Relaxed structures from a DFT study of these cases:
- S in place of one Ni atom in the top plane of the ferromagnetic Ni(111) surface
- S in place of one Ni atom 2.0 Å below the ferromagnetic Ni(111) surface
- S in place of one Ni atom 4.0 Å below the ferromagnetic Ni(111) surface

They can include metastable forms, forms that only their symmetry keeps from distorting, and reference structures, such as a clean host or a free molecule. Many lattices were held, and may come from another functional. Learned potentials proposed many of the starting structures, and made any amorphous part.

A slab (53 Ni and 1 S atoms, net moment 30.9 μB), relaxed in rev-vdW-DF2 with the first 18 atoms held:
54
Lattice="7.4071 0 0 -3.7035 6.4147 0 0 0 23.6" pbc="T T F"
Ni 0 1.425 5.5
Ni 2.469 1.425 5.5
Ni 4.938 1.425 5.5
Ni -1.234 3.564 5.5
Ni 1.234 3.564 5.5
Ni 3.703 3.564 5.5
Ni -2.469 5.702 5.5
Ni 0 5.702 5.5
Ni 2.469 5.702 5.5
Ni 1.234 0.713 7.516
Ni 3.704 0.713 7.516
Ni 6.172 0.713 7.516
Ni 0 2.851 7.516
Ni 2.469 2.851 7.516
Ni 4.938 2.851 7.516
Ni -1.234 4.989 7.516
Ni 1.234 4.989 7.516
Ni 3.704 4.989 7.516
Ni 2.469 0 9.531
Ni 4.938 0 9.533
Ni 7.406 0 9.533
Ni -1.235 2.138 9.532
Ni 1.234 2.139 9.532
Ni 3.704 2.138 9.531
Ni -2.468 4.275 9.531
Ni 0 4.276 9.532
Ni 2.469 4.276 9.534
Ni -0.002 1.425 11.547
Ni 2.468 1.428 11.546
Ni 4.937 1.425 11.549
Ni -1.235 3.563 11.548
Ni -2.472 5.7 11.546
Ni 0 5.701 11.548
Ni 1.232 3.563 11.556
Ni 3.702 3.564 11.55
Ni 2.467 5.703 11.557
Ni 1.245 0.704 13.553
Ni 3.698 0.711 13.563
Ni 6.167 0.716 13.574
Ni -0.004 2.847 13.571
Ni 2.471 2.852 13.566
Ni 4.932 2.856 13.567
Ni -1.237 4.992 13.561
Ni 1.232 4.987 13.567
Ni 3.7 4.988 13.566
S -1.059 2.056 15.55
Ni 1.273 2.128 15.574
Ni 3.699 2.133 15.559
Ni -2.479 4.294 15.561
Ni -0.004 4.289 15.569
Ni 2.471 4.272 15.552
Ni -3.688 6.398 15.575
Ni -1.228 6.408 15.559
Ni 1.211 6.393 15.569

A slab (53 Ni and 1 S atoms, net moment 30.4 μB), relaxed in rev-vdW-DF2 with the first 18 atoms held:
54
Lattice="7.4071 0 0 -3.7035 6.4147 0 0 0 23.6" pbc="T T F"
Ni 0 1.425 5.5
Ni 2.469 1.425 5.5
Ni 4.938 1.425 5.5
Ni -1.234 3.564 5.5
Ni 1.234 3.564 5.5
Ni 3.703 3.564 5.5
Ni -2.469 5.702 5.5
Ni 0 5.702 5.5
Ni 2.469 5.702 5.5
Ni 1.234 0.713 7.516
Ni 3.704 0.713 7.516
Ni 6.172 0.713 7.516
Ni 0 2.851 7.516
Ni 2.469 2.851 7.516
Ni 4.938 2.851 7.516
Ni -1.234 4.989 7.516
Ni 1.234 4.989 7.516
Ni 3.704 4.989 7.516
Ni 0 0 9.533
Ni 2.47 0 9.532
Ni 4.939 0 9.533
Ni -1.235 2.138 9.532
Ni 1.237 2.14 9.529
Ni 3.7 2.139 9.529
Ni -2.469 4.276 9.533
Ni 0.001 4.276 9.533
Ni 2.47 4.276 9.53
Ni 0.003 1.433 11.533
Ni 4.933 1.432 11.533
Ni -2.467 5.702 11.549
Ni 2.47 5.707 11.535
Ni 2.468 1.424 11.553
Ni -1.234 3.56 11.552
Ni 1.239 3.563 11.551
Ni 3.701 3.56 11.55
Ni 0.001 5.703 11.55
Ni 1.22 0.712 13.566
Ni 3.708 0.713 13.562
Ni 2.47 2.835 13.571
Ni 4.936 2.848 13.554
Ni 0.007 2.857 13.556
Ni -1.231 4.982 13.575
Ni 1.237 4.978 13.574
Ni 3.709 4.968 13.575
S 6.209 0.484 13.907
Ni 6.178 2.114 15.549
Ni 1.243 2.12 15.571
Ni 3.705 2.119 15.566
Ni -2.449 4.245 15.572
Ni -0.009 4.248 15.573
Ni 2.472 4.229 15.596
Ni -1.229 6.383 15.566
Ni 1.211 6.376 15.644
Ni -3.668 6.369 15.665

A slab (53 Ni and 1 S atoms, net moment 31.1 μB), relaxed in rev-vdW-DF2 with the first 18 atoms held:
54
Lattice="7.4071 0 0 -3.7035 6.4147 0 0 0 23.6" pbc="T T F"
Ni 0 1.425 5.5
Ni 2.469 1.425 5.5
Ni 4.938 1.425 5.5
Ni -1.234 3.564 5.5
Ni 1.234 3.564 5.5
Ni 3.703 3.564 5.5
Ni -2.469 5.702 5.5
Ni 0 5.702 5.5
Ni 2.469 5.702 5.5
Ni 1.234 0.713 7.516
Ni 3.704 0.713 7.516
Ni 6.172 0.713 7.516
Ni 0 2.851 7.516
Ni 2.469 2.851 7.516
Ni 4.938 2.851 7.516
Ni -1.234 4.989 7.516
Ni 1.234 4.989 7.516
Ni 3.704 4.989 7.516
Ni 0.002 0.001 9.533
Ni 2.47 0.003 9.533
Ni 4.938 0 9.523
Ni -1.233 2.14 9.533
Ni 1.234 2.138 9.533
Ni 3.7 2.142 9.529
Ni -2.468 4.277 9.538
Ni 0.003 4.276 9.533
Ni 2.47 4.272 9.529
Ni 4.922 1.439 11.529
Ni -0.012 5.695 11.544
Ni 2.473 5.683 11.53
Ni 0.008 1.432 11.567
Ni 2.462 1.433 11.555
Ni -1.228 3.574 11.561
Ni 1.237 3.556 11.555
Ni 3.706 3.565 11.56
Ni -2.457 5.704 11.561
S 6.032 0.637 13.355
Ni 1.252 0.724 13.595
Ni 3.7 0.722 13.573
Ni 0.02 2.865 13.596
Ni 2.484 2.861 13.584
Ni 4.962 2.859 13.591
Ni -1.224 4.995 13.588
Ni 1.244 4.988 13.574
Ni 3.725 5.002 13.59
Ni 0.041 0.019 15.605
Ni 2.5 0.017 15.581
Ni 4.985 0.031 15.566
Ni -1.199 2.171 15.609
Ni 1.256 2.153 15.585
Ni 3.735 2.155 15.586
Ni -2.442 4.294 15.582
Ni 0.029 4.302 15.581
Ni 2.497 4.3 15.586

A slab (53 Ni and 1 S atoms, net moment 30.7 μB), relaxed in rev-vdW-DF2 with the first 18 atoms held:
54
Lattice="7.4071 0 0 -3.7035 6.4147 0 0 0 23.6" pbc="T T F"
Ni 0 1.425 5.5
Ni 2.469 1.425 5.5
Ni 4.938 1.425 5.5
Ni -1.234 3.564 5.5
Ni 1.234 3.564 5.5
Ni 3.703 3.564 5.5
Ni -2.469 5.702 5.5
Ni 0 5.702 5.5
Ni 2.469 5.702 5.5
Ni 1.234 0.713 7.516
Ni 3.704 0.713 7.516
Ni 6.172 0.713 7.516
Ni 0 2.851 7.516
Ni 2.469 2.851 7.516
Ni 4.938 2.851 7.516
Ni -1.234 4.989 7.516
Ni 1.234 4.989 7.516
Ni 3.704 4.989 7.516
Ni 0.005 0.002 9.534
Ni -1.225 2.146 9.532
Ni 1.233 2.142 9.532
Ni 3.702 2.146 9.532
Ni -2.468 4.282 9.538
Ni -0.001 4.271 9.531
Ni 2.469 4.277 9.536
Ni -1.249 6.409 9.524
Ni 1.233 6.41 9.525
S 4.792 1.264 11.509
Ni 1.234 3.564 11.548
Ni 0.011 1.436 11.555
Ni 2.458 1.432 11.554
Ni -1.234 3.572 11.559
Ni 3.704 3.581 11.564
Ni -2.479 5.704 11.562
Ni -0.019 5.676 11.556
Ni 2.471 5.708 11.562
Ni 1.234 0.72 13.577
Ni 3.705 0.722 13.586
Ni 6.179 0.725 13.586
Ni -0.002 2.861 13.571
Ni 2.467 2.865 13.581
Ni 4.939 2.874 13.593
Ni -1.242 4.997 13.581
Ni 1.235 4.989 13.587
Ni 3.702 5.001 13.58
Ni 0.006 0.01 15.576
Ni 2.47 0.011 15.577
Ni 4.94 0.012 15.575
Ni 1.235 2.149 15.57
Ni 3.704 2.15 15.575
Ni -1.233 2.15 15.573
Ni -2.469 4.295 15.582
Ni -0.001 4.287 15.573
Ni 2.472 4.288 15.577
